Relaxed structures from a DFT study of gaseous GeCl2I; name: dichloroiodogermyl radical

They can include metastable forms and fragments. An ion may have rearranged or come apart. Learned potentials proposed many of the starting structures.

The neutral form of GeCl2I (2 Cl, 1 Ge and 1 I atoms, doublet), relaxed in ωB97X-D3(BJ):
4
pbc="F F F"
Ge -0.453 -0.007 -0.379
Cl 1.143 -1.112 -1.292
Cl 0.207 2.028 -0.226
I -0.897 -0.909 1.897

The cation of GeCl2I (2 Cl, 1 Ge and 1 I atoms, charge +1, singlet), relaxed in ωB97X-D3(BJ):
4
pbc="F F F"
Ge 0.027 0.023 -0.031
Cl 1.55 -0.945 -1.006
Cl -0.226 2 -0.51
I -1.352 -1.078 1.547

The anion of GeCl2I (2 Cl, 1 Ge and 1 I atoms, charge -1, singlet), relaxed in ωB97X-D3(BJ):
4
pbc="F F F"
Ge -0.592 -0.086 -0.68
Cl 1.482 -0.982 -0.982
Cl 0.094 2.021 -0.147
I -0.985 -0.953 1.809
